Relaxed structures from a DFT study of Na on Sc's site in ScAl7N8 (Cm)

They can include metastable forms and reference structures, such as a clean host or a free molecule. Learned potentials proposed many of the starting structures, and made any amorphous part.

A periodic cell (Al28N32NaSc3, charge -2), relaxed in r2SCAN:
64
Lattice="-5.0116 6.3218 5.4805 5.0116 6.3218 -5.4805 -5.0257 6.3218 -5.484" pbc="T T T"
Al 0.009 11.042 -8.241
N -0.637 9.467 -7.402
Al -2.519 9.482 -7.324
Al -2.437 12.643 -7.309
N -0.526 12.643 -7.296
Al -2.52 15.804 -7.324
Al -0.042 6.321 -5.455
N 1.922 6.322 -5.466
N -3.041 9.488 -5.468
Sc 0.004 9.471 -5.479
N 2.067 9.486 -5.491
Sc -5.013 12.644 -5.493
N -2.939 12.643 -5.477
N -3.041 15.798 -5.467
Al -5.005 9.449 -5.442
Al -5.006 15.838 -5.441
Al -2.483 7.868 -4.552
N -0.582 7.829 -4.472
Al 2.585 7.895 -4.548
N -5.603 10.99 -4.508
Al -2.461 11.071 -4.532
N -0.58 11.141 -4.509
Al -2.461 14.215 -4.532
N -5.603 14.297 -4.508
N -5.636 8.067 -4.447
N -5.636 17.219 -4.447
Al -5.003 7.923 -2.761
N -3.083 4.727 -2.722
Al 0.03 4.755 -2.727
N 1.932 4.761 -2.714
N -3.083 7.916 -2.722
Al 0.03 7.888 -2.728
N 1.932 7.882 -2.713
Al -4.993 11.043 -2.743
N -3.091 11.039 -2.73
Al 0.015 11.109 -2.717
Al -4.993 14.243 -2.743
N -3.091 14.249 -2.729
N -0.672 12.643 -2.036
N -0.637 6.322 -1.937
N -5.65 9.497 -1.921
N -5.534 12.643 -1.857
Al -2.438 3.162 -1.83
N -0.522 3.162 -1.825
Al -2.522 6.321 -1.848
Al -2.439 9.481 -1.83
N -0.523 9.481 -1.825
Al -7.466 12.643 -1.815
Al -2.487 12.644 -1.825
Al -4.99 6.321 0.03
N -3.034 6.321 0.017
Sc -5.009 9.493 0.002
N -2.946 9.479 -0.01
Na -9.989 12.643 -0.017
N -7.791 12.643 -0.013
Al -2.458 4.722 0.943
Al -2.458 7.922 0.942
Al -7.494 11.097 0.929
Al -2.426 11.07 0.932
N -5.592 7.823 0.971
N -5.593 11.136 1.009
N -3.075 4.749 2.748
N -3.075 7.894 2.747
Al -4.996 7.856 2.763

A periodic cell (Al28N32NaSc3, atomic moments summing to 1.4 μB), relaxed in r2SCAN:
64
Lattice="-5.0116 6.3218 5.4805 5.0116 6.3218 -5.4805 -5.0257 6.3218 -5.484" pbc="T T T"
Al 0.05 11.064 -8.193
N -0.636 9.491 -7.439
Al -2.518 9.477 -7.326
Al -2.445 12.643 -7.298
N -0.525 12.644 -7.294
N -2.845 6.321 -5.482
Al -0.043 6.321 -5.461
N 1.935 6.324 -5.47
Al -4.961 9.482 -5.485
N -3.022 9.479 -5.465
Sc -0.015 9.487 -5.489
N 2.058 9.486 -5.49
N -2.957 12.643 -5.474
Al -4.961 15.806 -5.484
N -3.023 15.806 -5.465
Al -2.46 7.86 -4.554
N -0.564 7.833 -4.484
Al 2.5 7.901 -4.545
N -5.606 10.952 -4.506
Al -2.468 11.076 -4.532
N -0.585 11.158 -4.487
Al -2.469 14.21 -4.531
N -5.608 14.336 -4.506
N -5.662 8.099 -4.429
N -5.664 17.188 -4.428
N -3.067 4.732 -2.731
Al 0.038 4.759 -2.733
N 1.942 4.757 -2.711
Al -4.961 7.901 -2.712
N -3.066 7.911 -2.731
Al 0.039 7.885 -2.733
N 1.943 7.886 -2.709
Al -4.987 11.043 -2.745
N -3.087 11.038 -2.729
Al 0.044 11.074 -2.722
Al -4.988 14.243 -2.745
N -3.088 14.251 -2.728
N -5.646 9.474 -1.958
N -0.687 12.642 -2.046
N -0.615 6.322 -1.934
N -5.531 12.643 -1.857
Al -2.437 3.164 -1.831
N -0.518 3.161 -1.825
Al -2.496 6.321 -1.847
Al -7.528 9.487 -1.845
Al -2.437 9.48 -1.831
N -0.519 9.482 -1.825
Al -7.459 12.642 -1.801
Al -2.546 12.644 -1.835
Al -4.974 6.321 0.039
N -3.024 6.322 0.011
Sc -0.004 6.322 0.003
Sc -5.027 9.478 -0.007
N -2.954 9.48 -0.01
Na -0.001 12.643 -0.004
Al -2.466 4.724 0.941
Al -2.468 7.92 0.942
Al -7.472 11.104 0.927
Al -2.513 11.067 0.934
N -5.597 7.806 0.993
N -5.577 11.131 0.997
N -3.067 4.756 2.753
Al -4.97 7.889 2.759
N -3.068 7.885 2.754

A periodic cell (Al28N32NaSc3, charge +2), relaxed in r2SCAN:
64
Lattice="-5.0116 6.3218 5.4805 5.0116 6.3218 -5.4805 -5.0257 6.3218 -5.484" pbc="T T T"
N -1.008 11.993 -9.55
N -1.016 13.295 -9.539
Al 0.049 11.164 -8.062
N -0.618 9.541 -7.505
Al -2.481 9.479 -7.394
Al -2.448 12.643 -7.213
N -0.508 12.642 -7.067
Al -4.817 9.727 -5.688
Al -4.82 15.577 -5.685
N 2.107 9.42 -5.479
N -3.001 9.465 -5.503
Sc 0.008 9.507 -5.526
N -3.001 15.822 -5.504
N -3.025 12.643 -5.43
Al 2.271 7.784 -4.59
Al -2.397 7.884 -4.547
N -0.523 7.866 -4.496
N -5.588 10.86 -4.534
Al -2.435 11.093 -4.513
N -0.565 11.128 -4.484
Al -2.438 14.196 -4.516
N -5.589 14.436 -4.534
Al 0.03 4.781 -2.754
N -3.091 7.895 -2.75
Al 0.029 7.864 -2.751
Al -4.949 11.01 -2.778
Al -4.948 14.28 -2.778
N -3.09 4.748 -2.75
N 1.936 4.783 -2.702
N 1.935 7.86 -2.699
N -3.072 11.024 -2.746
Al 0.02 11.117 -2.717
N -3.071 14.264 -2.747
Al -4.964 7.802 -2.577
N -5.629 9.426 -2.025
N -5.535 12.645 -2.003
N -0.689 12.644 -1.997
N -0.518 3.171 -1.858
N -0.61 6.321 -1.916
Al -7.493 9.487 -1.913
N -0.519 9.472 -1.859
Al -7.419 12.643 -1.906
Al -2.438 3.143 -1.841
Al -2.487 6.321 -1.837
Al -2.439 9.501 -1.842
Al -2.525 12.644 -1.85
Na -9.692 12.733 -0.191
Al -5.234 12.643 -0.077
N -3.291 12.644 -0.095
N -2.949 6.323 0.043
Sc -5.006 9.462 -0.046
N -2.907 9.546 0
N -7.587 12.646 -0.044
Sc -0.08 6.326 0.058
Al -4.916 6.321 0.157
Al -2.452 4.673 0.946
Al -2.453 7.973 0.946
Al -7.418 11.084 0.93
Al -2.734 11.182 0.888
N -5.578 7.838 0.991
N -5.54 11.101 0.984
N -3.071 4.741 2.734
N -3.073 7.902 2.735
Al -4.994 7.851 2.755

A periodic cell (Al28N32NaSc3, charge +4), relaxed in r2SCAN:
64
Lattice="-5.0116 6.3218 5.4805 5.0116 6.3218 -5.4805 -5.0257 6.3218 -5.484" pbc="T T T"
Al 0.069 11.167 -8.24
N -0.639 9.591 -7.512
Al -2.484 9.562 -7.33
Al -2.451 12.644 -7.29
N -0.545 12.644 -7.257
Al -2.484 15.726 -7.33
Sc -0.037 9.463 -5.577
Al -4.909 9.385 -5.525
N 2.066 9.417 -5.466
N -2.997 9.482 -5.486
Sc -5.037 12.645 -5.469
N -2.965 12.643 -5.47
N -2.998 15.804 -5.486
Al -4.909 15.904 -5.525
Al -0.037 6.324 -5.36
N -3.33 6.322 -5.324
N -5.471 7.657 -4.65
N -5.471 17.632 -4.65
N -4.637 6.321 -4.561
Al 2.542 7.836 -4.564
N -5.593 10.852 -4.583
N -5.592 14.437 -4.581
N -0.656 7.82 -4.508
Al -2.519 7.935 -4.482
Al -2.482 11.091 -4.532
N -0.575 11.154 -4.472
Al -2.48 14.196 -4.534
Al 0.234 10.686 -2.956
N 1.931 4.778 -2.765
Al -4.942 7.8 -2.76
N 1.93 7.867 -2.765
Al -5.064 10.902 -2.837
Al -5.061 14.383 -2.835
N -3.063 4.713 -2.689
Al 0.019 4.807 -2.746
Al 0.019 7.837 -2.745
N -3.064 7.932 -2.688
N -3.139 11.046 -2.737
N -3.135 14.244 -2.739
N -5.651 9.374 -2.029
N -0.617 6.322 -1.918
Al -3.395 12.646 -1.864
Al -2.455 3.139 -1.82
N -0.524 3.153 -1.836
Al -2.494 6.322 -1.832
Al -2.455 9.507 -1.82
N -0.525 9.491 -1.836
Al -7.533 12.642 -1.843
N -5.497 12.642 -1.835
Na -0.791 12.646 -1.047
Sc -5.05 9.503 -0.092
Al -4.949 6.32 0.033
N -2.998 6.323 0.029
N -2.946 9.55 0.014
N -3.12 12.644 -0.025
Al -2.424 4.696 0.87
Al -2.424 7.949 0.871
Al -2.469 11.131 0.917
N -5.585 7.809 1.007
Al -7.531 11.031 0.996
N -5.668 11.149 0.971
Al -4.775 8.283 2.521
N -3.014 4.736 2.752
N -3.012 7.907 2.753

A periodic cell (Al28N32NaSc3, charge -1, atomic moments summing to 0.7 μB), relaxed in r2SCAN:
64
Lattice="-5.0116 6.3218 5.4805 5.0116 6.3218 -5.4805 -5.0257 6.3218 -5.484" pbc="T T T"
Al 0.024 11.052 -8.231
N -0.634 9.48 -7.415
Al -2.515 9.481 -7.323
Al -2.44 12.642 -7.309
N -0.526 12.642 -7.297
Al -0.032 6.321 -5.456
N 1.935 6.321 -5.467
Al -4.988 9.467 -5.459
N -3.034 9.485 -5.466
Sc -0.008 9.483 -5.48
N 2.059 9.486 -5.488
N -2.948 12.643 -5.48
Al -4.991 15.824 -5.454
N -3.034 15.803 -5.467
Al -2.473 7.869 -4.55
N -0.575 7.828 -4.478
Al 2.549 7.897 -4.548
N -5.606 10.975 -4.503
Al -2.469 11.074 -4.535
N -0.587 11.156 -4.492
Al -2.47 14.213 -4.535
N -5.606 14.31 -4.503
N -5.647 8.08 -4.446
N -5.645 17.211 -4.448
N -3.077 4.728 -2.725
Al 0.035 4.757 -2.732
N 1.938 4.756 -2.713
Al -4.984 7.909 -2.745
N -3.075 7.915 -2.725
Al 0.034 7.886 -2.73
N 1.937 7.886 -2.713
Al -4.989 11.041 -2.742
N -3.087 11.038 -2.729
Al 0.031 11.084 -2.717
Al -4.99 14.244 -2.742
N -3.087 14.248 -2.73
N -0.681 12.645 -2.047
N -0.628 6.321 -1.938
N -5.646 9.482 -1.938
N -5.53 12.642 -1.853
Al -2.44 3.163 -1.828
N -0.523 3.164 -1.823
Al -2.512 6.321 -1.849
Al -7.529 9.484 -1.842
Al -2.439 9.48 -1.826
N -0.522 9.479 -1.822
Al -7.457 12.644 -1.81
Al -2.522 12.643 -1.828
Al -4.982 6.321 0.03
N -3.03 6.321 0.013
Sc 0.004 6.322 -0.003
Sc -5.019 9.485 0
N -2.952 9.478 -0.007
Na -10.007 12.644 -0.019
N -7.817 12.645 -0.007
Al -2.463 4.723 0.942
Al -2.462 7.919 0.942
Al -7.488 11.097 0.93
Al -2.455 11.066 0.933
N -5.599 7.81 0.985
N -5.59 11.137 1.002
N -3.07 4.754 2.753
Al -4.98 7.882 2.76
N -3.07 7.889 2.753

A periodic cell (Al28N32NaSc3, charge +1, atomic moments summing to 0.6 μB), relaxed in r2SCAN:
64
Lattice="-5.0116 6.3218 5.4805 5.0116 6.3218 -5.4805 -5.0257 6.3218 -5.484" pbc="T T T"
N -0.905 11.932 -9.615
N -0.91 13.355 -9.61
Al 0.029 11.182 -8.104
N -0.625 9.544 -7.502
Al -2.497 9.487 -7.378
Al -2.439 12.645 -7.248
N -0.514 12.644 -7.071
Al -4.863 9.671 -5.657
Al -4.864 15.626 -5.655
N 2.131 9.406 -5.462
N -3.026 9.461 -5.491
Sc 0.031 9.489 -5.529
N -3.026 15.831 -5.491
N -3.007 12.645 -5.438
Al 2.37 7.757 -4.552
Al -2.419 7.884 -4.538
N -0.547 7.874 -4.486
N -5.593 10.875 -4.532
Al -2.443 11.086 -4.522
N -0.567 11.114 -4.502
Al -2.444 14.205 -4.522
N -5.593 14.419 -4.531
Al -4.959 11.01 -2.775
Al -4.959 14.281 -2.774
N -3.09 4.741 -2.732
Al 0.031 4.774 -2.745
N 1.913 4.774 -2.685
N -3.09 7.906 -2.732
Al 0.031 7.873 -2.744
N 1.913 7.873 -2.685
N -3.082 11.024 -2.746
Al 0.011 11.112 -2.734
N -3.082 14.267 -2.746
Al -4.983 7.786 -2.623
N -0.706 12.646 -2.051
N -5.636 9.425 -2.023
N -5.533 12.645 -1.989
N -0.531 3.16 -1.856
N -0.626 6.323 -1.92
Al -7.509 9.482 -1.898
N -0.531 9.488 -1.855
Al -7.418 12.645 -1.895
Al -2.441 3.144 -1.834
Al -2.504 6.323 -1.828
Al -2.441 9.503 -1.834
Al -2.533 12.645 -1.845
Na -9.693 12.666 -0.255
N -3.282 12.645 -0.08
Sc -0.055 6.326 0.037
Sc -4.981 9.48 -0.049
N -2.881 9.563 0.018
N -7.589 12.646 -0.038
Al -5.226 12.645 -0.049
Al -4.931 6.323 0.146
N -2.962 6.324 0.054
Al -2.455 4.677 0.949
Al -2.456 7.971 0.949
Al -7.432 11.086 0.942
Al -2.64 11.21 0.927
N -5.579 7.854 0.977
N -5.56 11.095 0.994
N -3.077 4.746 2.74
Al -5.001 7.858 2.744
N -3.077 7.901 2.74

A periodic cell (Al28N32NaSc3, charge +1, atomic moments summing to 2.1 μB), relaxed in r2SCAN:
64
Lattice="-5.0116 6.3218 5.4805 5.0116 6.3218 -5.4805 -5.0257 6.3218 -5.484" pbc="T T T"
Al 0.051 11.065 -8.18
N -0.634 9.495 -7.433
Al -2.514 9.49 -7.331
Al -2.452 12.643 -7.304
N -0.53 12.644 -7.296
N -2.835 6.322 -5.483
Al 0.016 6.321 -5.458
N 1.98 6.32 -5.47
Al -4.959 9.501 -5.485
N -3.025 9.484 -5.471
Sc -0.023 9.485 -5.486
N 2.051 9.481 -5.483
N -2.96 12.644 -5.48
Al -4.959 15.785 -5.485
N -3.025 15.804 -5.471
N -0.586 7.812 -4.494
Al -2.468 7.908 -4.526
Al 2.511 7.907 -4.542
N -5.609 10.954 -4.498
Al -2.476 11.083 -4.536
N -0.592 11.162 -4.481
Al -2.475 14.205 -4.535
N -5.608 14.332 -4.498
N -5.638 8.098 -4.434
N -5.639 17.186 -4.431
N -3.07 4.732 -2.722
Al 0.03 4.768 -2.73
N 1.935 4.758 -2.722
Al -4.961 7.9 -2.702
N -3.07 7.913 -2.722
Al 0.031 7.876 -2.733
N 1.936 7.886 -2.722
Al -4.989 11.037 -2.74
N -3.087 11.042 -2.729
Al 0.057 11.036 -2.739
N -3.087 14.244 -2.728
Al -4.989 14.25 -2.74
N -0.674 12.643 -2.083
N -5.645 9.47 -1.954
N -0.622 6.323 -1.931
Al -7.449 12.643 -1.854
Al -2.443 3.159 -1.823
N -0.522 3.164 -1.823
Al -2.499 6.322 -1.837
Al -7.525 9.475 -1.85
Al -2.442 9.484 -1.823
N -0.521 9.479 -1.822
N -5.535 12.644 -1.834
Al -2.567 12.643 -1.844
Al -4.975 6.322 0.035
N -3.027 6.322 0.019
Sc -0.008 6.321 0.006
Sc -5.037 9.48 -0.007
N -2.963 9.483 -0.004
Na -0.026 12.641 -0.023
Al -2.466 4.722 0.939
Al -2.465 7.922 0.939
Al -2.502 11.055 0.939
N -5.603 7.802 1.001
Al -7.478 11.057 0.955
N -5.596 11.153 0.988
Al -4.954 7.928 2.743
N -3.065 4.751 2.758
N -3.065 7.892 2.758

A periodic cell (Al28N32NaSc3, charge +3, atomic moments summing to 0.4 μB), relaxed in r2SCAN:
64
Lattice="-5.0116 6.3218 5.4805 5.0116 6.3218 -5.4805 -5.0257 6.3218 -5.484" pbc="T T T"
Al 0.075 11.155 -8.224
N -0.635 9.586 -7.492
Al -2.494 9.543 -7.344
Al -2.453 12.644 -7.3
N -0.544 12.644 -7.268
Al -2.494 15.745 -7.344
Al -4.917 9.377 -5.54
N 2.087 9.407 -5.48
N -3.007 9.478 -5.493
Sc -0.02 9.468 -5.546
N -2.975 12.644 -5.485
N -3.007 15.81 -5.493
Al -4.916 15.911 -5.54
Al -0.043 6.322 -5.373
N -3.315 6.322 -5.309
N -5.467 7.665 -4.618
Al 2.541 7.84 -4.554
N -5.592 10.847 -4.59
Al -2.475 11.091 -4.552
Al -2.475 14.197 -4.552
N -5.591 14.441 -4.59
N -5.466 17.623 -4.618
N -4.625 6.322 -4.538
N -0.656 7.813 -4.511
Al -2.516 7.938 -4.487
N -0.576 11.151 -4.514
Al 0.169 10.939 -2.877
Al 0.024 4.769 -2.75
N 1.936 4.777 -2.764
Al 0.024 7.875 -2.75
N 1.936 7.868 -2.764
Al -5.07 10.907 -2.836
N -3.143 11.042 -2.756
N -3.142 14.246 -2.756
Al -5.07 14.382 -2.836
N -3.053 4.708 -2.685
Al -4.936 7.811 -2.744
N -3.053 7.937 -2.685
N -5.646 9.381 -2.012
N -0.508 3.109 -1.862
N -0.6 6.322 -1.934
N -0.507 9.536 -1.862
Al -7.569 12.644 -1.859
Al -3.375 12.644 -1.88
Al -2.435 3.125 -1.83
Al -2.478 6.322 -1.839
Al -2.435 9.52 -1.83
N -5.492 12.644 -1.842
Na -0.87 12.644 -0.912
Sc -5.031 9.498 -0.065
Al -4.956 6.322 0.015
N -2.992 6.322 0.02
Sc -0.017 6.322 0.007
N -2.925 9.559 0
N -3.122 12.644 -0.025
Al -2.431 4.686 0.875
Al -2.431 7.958 0.875
Al -2.471 11.126 0.926
N -5.587 7.815 0.967
Al -7.527 11.028 0.994
N -5.668 11.153 0.97
Al -4.842 8.027 2.603
N -2.991 4.728 2.728
N -2.991 7.917 2.728

A periodic cell (Al56N64NaSc7, charge -2), relaxed in r2SCAN:
128
Lattice="-10.0372 -6.3218 -0.0035 10.0372 -6.3218 0.0035 0.0141 -6.3218 10.9645" pbc="T T T"
Al 0.018 -9.511 0.043
N 1.988 -9.477 0.015
Al -5.067 -6.322 0.024
N -3.061 -6.322 0.013
N 2.065 -6.322 0.003
Al 5.055 -6.322 0.033
N 6.972 -6.322 0.018
N 1.988 -3.166 0.014
Al 0.018 -3.131 0.043
Al -2.414 -11.065 0.93
Al 2.55 -11.094 0.935
Al -7.488 -7.871 0.932
Al -2.476 -7.915 0.938
Al 2.547 -7.893 0.945
Al 7.624 -7.9 0.933
Al -2.476 -4.728 0.938
Al 2.546 -4.75 0.945
N -0.603 -10.894 1.034
N -0.589 -7.973 0.984
N -5.577 -7.84 1.005
N 4.424 -7.802 0.996
N -5.576 -4.804 1.005
N 4.424 -4.841 0.996
N -0.589 -4.669 0.984
N -0.602 -1.746 1.032
Al -4.98 -11.084 2.743
Al 0.029 -11.048 2.717
Al 0.023 -7.924 2.742
Al 5.057 -7.882 2.746
Al 0.022 -4.718 2.742
Al 0.029 -1.595 2.716
N -3.081 -11.081 2.758
N 1.951 -11.049 2.764
N -8.087 -7.917 2.761
Al -4.976 -7.889 2.752
N -3.069 -7.889 2.765
N 1.936 -7.918 2.759
N 6.956 -7.884 2.761
Al -4.977 -4.754 2.752
N -3.07 -4.754 2.764
N 1.935 -4.726 2.76
N 4.39 -6.322 3.548
Al -2.425 -12.643 3.65
Al 2.514 -12.643 3.635
Al -7.449 -9.478 3.649
Al -2.495 -9.491 3.637
N -0.616 -9.477 3.566
Al 7.542 -9.475 3.64
N -5.632 -6.322 3.55
Al 2.507 -6.322 3.639
N -0.616 -3.166 3.566
N -0.512 -12.643 3.674
N -5.531 -9.487 3.666
Al 2.588 -9.488 3.653
N 4.506 -9.478 3.669
Al -2.423 -6.322 3.657
N -0.51 -6.321 3.662
Sc 0.015 -15.794 5.484
N -2.947 -12.644 5.48
Al 0.038 -12.644 5.508
N 1.996 -12.644 5.5
N -7.95 -9.481 5.476
Al -4.976 -9.481 5.51
N -3.026 -9.482 5.498
Sc 0.015 -9.494 5.485
N 2.087 -9.484 5.48
Al 5.061 -9.485 5.513
N 7.011 -9.484 5.501
Sc -5.008 -6.322 5.484
N -2.937 -6.322 5.482
Al 0.035 -6.322 5.515
N 1.994 -6.322 5.498
Sc 5.019 -6.322 5.48
Al -2.459 -14.21 6.425
Al 2.561 -14.238 6.43
Al -2.459 -11.077 6.425
Al 7.59 -11.079 6.44
Al -7.478 -11.048 6.429
Al 2.561 -11.049 6.43
Al -2.447 -7.887 6.436
Al 2.56 -7.918 6.432
N -0.579 -14.124 6.475
N -0.579 -11.163 6.475
N -5.592 -10.968 6.464
N 4.443 -10.972 6.474
N -5.594 -7.993 6.47
N 4.446 -7.998 6.467
N -0.567 -7.824 6.454
N -0.566 -4.82 6.454
N -3.069 -14.242 8.231
Al 0.033 -14.207 8.235
N 1.945 -14.208 8.238
N -8.086 -11.075 8.228
Al 0.033 -11.08 8.235
N 1.945 -11.08 8.238
Al -4.976 -11.041 8.224
N -3.069 -11.046 8.231
Al 5.062 -11.045 8.236
N 6.959 -11.043 8.24
Al -4.975 -7.92 8.233
N -3.079 -7.923 8.237
N 1.951 -7.891 8.232
Al 5.061 -7.924 8.228
Al 0.031 -7.854 8.251
Al 0.031 -4.79 8.251
N -0.65 -6.322 8.936
N -0.634 -12.644 9.021
N -5.643 -9.483 9.021
N 4.394 -9.483 9.024
Al -2.426 -15.809 9.143
N -0.512 -15.799 9.137
Al 2.509 -15.812 9.127
N -5.509 -12.644 9.105
Al -2.521 -12.644 9.128
Al 2.585 -12.644 9.144
N 4.494 -12.644 9.143
Al 7.58 -12.644 9.144
Al -2.427 -9.479 9.143
N -0.513 -9.489 9.137
Al 2.508 -9.476 9.127
Al -7.45 -12.644 9.154
N -2.948 -15.802 10.956
Sc 5.027 -15.79 10.963
Na -9.956 -12.64 10.952
N -7.756 -12.644 10.957
Sc 0.006 -12.643 10.952
N -2.948 -9.485 10.957
Sc 5.027 -9.497 10.963

A periodic cell (Al56N64NaSc7, charge +4), relaxed in r2SCAN:
128
Lattice="-10.0372 -6.3218 -0.0035 10.0372 -6.3218 0.0035 0.0141 -6.3218 10.9645" pbc="T T T"
Sc -4.977 -9.468 0.023
N -2.876 -9.542 0.008
N 1.985 -9.512 0.019
Al -4.955 -6.321 0.046
N -3.006 -6.321 0.023
Sc 0.025 -6.321 0.019
Sc -4.977 -3.175 0.022
N -2.876 -3.1 0.008
N 1.986 -3.131 0.02
Al 4.933 -6.322 0.126
N -8.353 -6.321 0.155
N -0.465 -11.309 0.832
N -0.465 -1.334 0.833
N 0.377 -12.644 0.936
Al -2.479 -11.133 0.925
N -0.542 -8.075 0.938
Al -2.429 -7.939 0.937
Al 7.558 -7.832 0.929
Al -2.428 -4.703 0.936
N -0.542 -4.567 0.939
Al 2.537 -11.051 1.002
Al -7.499 -7.912 0.999
Al 2.541 -7.907 0.957
N -5.637 -7.789 0.974
N 4.416 -7.849 0.998
N -5.637 -4.853 0.973
N 4.416 -4.794 0.998
Al 2.54 -4.736 0.957
Al 0.069 -14.148 2.718
N -3.069 -11.103 2.72
Al 0.07 -11.139 2.717
Al -4.987 -7.877 2.744
N -3.076 -7.894 2.725
Al 0.045 -7.942 2.711
N 6.968 -7.863 2.724
Al -4.987 -4.765 2.744
N -3.076 -4.749 2.724
Al 0.045 -4.701 2.713
Al -4.987 -11.079 2.752
N 1.952 -11.04 2.784
N -8.085 -7.925 2.781
N 1.94 -7.919 2.755
Al 5.05 -7.885 2.755
N 1.94 -4.725 2.755
N -0.638 -9.545 3.418
N -0.638 -3.098 3.419
N -5.636 -6.321 3.544
N 4.398 -6.321 3.539
Al -2.521 -9.498 3.587
Al 7.516 -9.468 3.591
Al -2.449 -6.321 3.632
N -0.524 -6.322 3.627
Al 2.514 -6.322 3.624
Al -2.436 -12.644 3.667
N -0.531 -12.643 3.69
Al 2.526 -12.643 3.655
Al -7.451 -9.495 3.664
N -5.531 -9.484 3.656
Al 2.587 -9.47 3.667
N 4.507 -9.48 3.66
Sc -0.063 -9.514 5.36
Sc 9.974 -9.451 5.365
N -2.932 -12.643 5.49
Al 0.039 -12.643 5.516
N 1.985 -12.644 5.504
Sc 5.004 -12.643 5.473
N -8.025 -9.503 5.484
Al -4.955 -9.5 5.482
N -2.991 -9.488 5.474
N 2.013 -9.462 5.488
Al 5.082 -9.466 5.486
N 7.046 -9.478 5.478
N -2.951 -6.322 5.469
Al 0.06 -6.321 5.47
N 1.994 -6.322 5.492
Sc 5.037 -6.322 5.472
Al 2.537 -14.25 6.401
Al -2.46 -14.206 6.435
Al -7.445 -11.057 6.377
Al -2.46 -11.081 6.435
Al 7.557 -11.083 6.407
Al 2.537 -11.037 6.402
N 4.42 -10.944 6.427
N -5.617 -8.022 6.423
Al -2.48 -7.882 6.403
Al 2.593 -7.908 6.381
N -0.558 -14.149 6.484
N -0.558 -11.137 6.483
N -5.583 -10.972 6.478
N 4.455 -7.993 6.482
N -0.585 -7.801 6.458
N -0.586 -4.843 6.459
Al 0.214 -16.976 7.967
Al 0.214 -8.311 7.966
Al -4.994 -14.207 8.245
Al 0.067 -14.153 8.232
N 1.984 -14.219 8.25
N -8.088 -11.075 8.243
Al -4.994 -11.079 8.245
Al 0.067 -11.133 8.231
N 6.932 -11.036 8.219
Al 4.993 -10.922 8.154
Al -5.044 -8.042 8.15
N -3.104 -7.929 8.216
N 1.949 -7.889 8.246
N -3.08 -14.229 8.256
N -3.08 -11.057 8.256
N 1.984 -11.067 8.25
Al -2.444 -15.803 9.133
N -0.516 -15.798 9.132
Al -2.485 -12.643 9.138
N -0.597 -12.643 9.058
Al 2.627 -12.643 9.128
N 4.649 -12.643 9.115
Al 6.659 -12.643 9.107
N -5.627 -9.518 9.059
Al -2.443 -9.483 9.133
N -0.515 -9.487 9.132
N 4.41 -9.447 9.063
Al 2.559 -15.794 9.166
Al -7.549 -12.643 9.154
N -5.637 -12.643 9.206
Al 2.559 -9.492 9.167
Na -0.758 -6.325 9.907
N 2.133 -12.643 10.945
N 6.926 -12.643 10.946
Al 0.095 -15.886 10.952
Al 0.095 -9.401 10.953
